Relaxed structures from a DFT study of TiN (Fm-3m); in shear on (110) along [1-10]

They can include metastable forms, forms that only their symmetry keeps from distorting, and reference structures, such as a clean host or a free molecule. Many lattices were held, and may come from another functional.

The crystal (TiN), relaxed in r2SCAN with its shear strain held at 1.4% and its other strains free:
{"group": "C2/m", "cell": {"a": 4.203, "b": 4.231, "c": 2.992, "beta": 134.59}, "sites": [["N", "2b", 0, 0.5, 0], ["Ti", "2a", 0, 0, 0]]}

The crystal (TiN), relaxed in r2SCAN with its shear strain held at 3.5% and its other strains free:
{"group": "C2/m", "cell": {"a": 4.163, "b": 4.231, "c": 2.994, "beta": 133.96}, "sites": [["N", "2b", 0, 0.5, 0], ["Ti", "2a", 0, 0, 0]]}

The crystal (TiN), relaxed in r2SCAN with its shear strain held at 7% and its other strains free:
{"group": "C2/m", "cell": {"a": 4.104, "b": 4.229, "c": 2.999, "beta": 132.81}, "sites": [["N", "2b", 0, 0.5, 0], ["Ti", "2a", 0, 0, 0]]}

The crystal (TiN), relaxed in r2SCAN with its shear strain held at 10.5% and its other strains free:
{"group": "C2/m", "cell": {"a": 4.057, "b": 4.224, "c": 3.004, "beta": 131.54}, "sites": [["N", "2b", 0, 0.5, 0], ["Ti", "2a", 0, 0, 0]]}

The crystal (TiN), relaxed in r2SCAN with its shear strain held at 14% and its other strains free:
{"group": "C2/m", "cell": {"a": 4.021, "b": 4.216, "c": 3.012, "beta": 130.16}, "sites": [["N", "2b", 0, 0.5, 0], ["Ti", "2a", 0, 0, 0]]}

The crystal (TiN), relaxed in r2SCAN with its shear strain held at 17.5% and its other strains free:
{"group": "C2/m", "cell": {"a": 3.997, "b": 4.203, "c": 3.022, "beta": 128.68}, "sites": [["N", "2b", 0, 0.5, 0], ["Ti", "2a", 0, 0, 0]]}

The crystal (TiN), relaxed in r2SCAN with its shear strain held at 24.5% and its other strains free:
{"group": "C2/m", "cell": {"a": 3.975, "b": 4.167, "c": 3.048, "beta": 125.62}, "sites": [["N", "2b", 0, 0.5, 0], ["Ti", "2a", 0, 0, 0]]}

The crystal (TiN), relaxed in r2SCAN with its shear strain held at 21% and its other strains free:
{"group": "C2/m", "cell": {"a": 3.983, "b": 4.185, "c": 3.034, "beta": 127.17}, "sites": [["N", "2b", 0, 0.5, 0], ["Ti", "2a", 0, 0, 0]]}

The crystal (TiN), relaxed in PBEsol with its shear strain held at 1.4% and its other strains free:
{"group": "Fmmm", "cell": {"a": 4.175, "b": 4.204, "c": 4.234}, "sites": [["N", "4b", 0, 0, 0.5], ["Ti", "4a", 0, 0, 0]]}

The crystal (TiN), relaxed in PBEsol with its shear strain held at 3.5% and its other strains free:
{"group": "C2/m", "cell": {"a": 4.135, "b": 4.203, "c": 2.974, "beta": 133.94}, "sites": [["N", "2b", 0, 0.5, 0], ["Ti", "2a", 0, 0, 0]]}

The crystal (TiN), relaxed in PBEsol with its shear strain held at 7% and its other strains free:
{"group": "C2/m", "cell": {"a": 4.078, "b": 4.202, "c": 2.978, "beta": 132.78}, "sites": [["N", "2b", 0, 0.5, 0], ["Ti", "2a", 0, 0, 0]]}

The crystal (TiN), relaxed in PBEsol with its shear strain held at 10.5% and its other strains free:
{"group": "C2/m", "cell": {"a": 4.031, "b": 4.197, "c": 2.983, "beta": 131.5}, "sites": [["N", "2b", 0, 0.5, 0], ["Ti", "2a", 0, 0, 0]]}

The crystal (TiN), relaxed in PBEsol with its shear strain held at 14% and its other strains free:
{"group": "C2/m", "cell": {"a": 3.997, "b": 4.189, "c": 2.989, "beta": 130.08}, "sites": [["N", "2b", 0, 0.5, 0], ["Ti", "2a", 0, 0, 0]]}

The crystal (TiN), relaxed in PBEsol with its shear strain held at 17.5% and its other strains free:
{"group": "C2/m", "cell": {"a": 3.974, "b": 4.175, "c": 2.997, "beta": 128.55}, "sites": [["N", "2b", 0, 0.5, 0], ["Ti", "2a", 0, 0, 0]]}

The crystal (TiN), relaxed in PBEsol with its shear strain held at 24.5% and its other strains free:
{"group": "C2/m", "cell": {"a": 3.953, "b": 4.141, "c": 3.021, "beta": 125.46}, "sites": [["N", "2b", 0, 0.5, 0], ["Ti", "2a", 0, 0, 0]]}

The crystal (TiN), relaxed in PBEsol with its shear strain held at 21% and its other strains free:
{"group": "C2/m", "cell": {"a": 3.96, "b": 4.158, "c": 3.009, "beta": 127.02}, "sites": [["N", "2b", 0, 0.5, 0], ["Ti", "2a", 0, 0, 0]]}

The crystal (TiN), relaxed in RPBE with its shear strain held at 1.4% and its other strains free:
{"group": "Fmmm", "cell": {"a": 4.244, "b": 4.272, "c": 4.303}, "sites": [["N", "4b", 0, 0, 0.5], ["Ti", "4a", 0, 0, 0]]}

The crystal (TiN), relaxed in RPBE with its shear strain held at 3.5% and its other strains free:
{"group": "C2/m", "cell": {"a": 4.203, "b": 4.272, "c": 3.023, "beta": 133.95}, "sites": [["N", "2b", 0, 0.5, 0], ["Ti", "2a", 0, 0, 0]]}

The crystal (TiN), relaxed in RPBE with its shear strain held at 7% and its other strains free:
{"group": "C2/m", "cell": {"a": 4.145, "b": 4.27, "c": 3.028, "beta": 132.81}, "sites": [["N", "2b", 0, 0.5, 0], ["Ti", "2a", 0, 0, 0]]}

The crystal (TiN), relaxed in RPBE with its shear strain held at 10.5% and its other strains free:
{"group": "C2/m", "cell": {"a": 4.098, "b": 4.265, "c": 3.036, "beta": 131.56}, "sites": [["N", "2b", 0, 0.5, 0], ["Ti", "2a", 0, 0, 0]]}

The crystal (TiN), relaxed in RPBE with its shear strain held at 14% and its other strains free:
{"group": "C2/m", "cell": {"a": 4.063, "b": 4.256, "c": 3.046, "beta": 130.21}, "sites": [["N", "2b", 0, 0.5, 0], ["Ti", "2a", 0, 0, 0]]}

The crystal (TiN), relaxed in RPBE with its shear strain held at 17.5% and its other strains free:
{"group": "C2/m", "cell": {"a": 4.04, "b": 4.24, "c": 3.058, "beta": 128.77}, "sites": [["N", "2b", 0, 0.5, 0], ["Ti", "2a", 0, 0, 0]]}

The crystal (TiN), relaxed in RPBE with its shear strain held at 24.5% and its other strains free:
{"group": "C2/m", "cell": {"a": 4.019, "b": 4.202, "c": 3.096, "beta": 125.88}, "sites": [["N", "2b", 0, 0.5, 0], ["Ti", "2a", 0, 0, 0]]}

The crystal (TiN), relaxed in RPBE with its shear strain held at 21% and its other strains free:
{"group": "C2/m", "cell": {"a": 4.026, "b": 4.221, "c": 3.076, "beta": 127.33}, "sites": [["N", "2b", 0, 0.5, 0], ["Ti", "2a", 0, 0, 0]]}
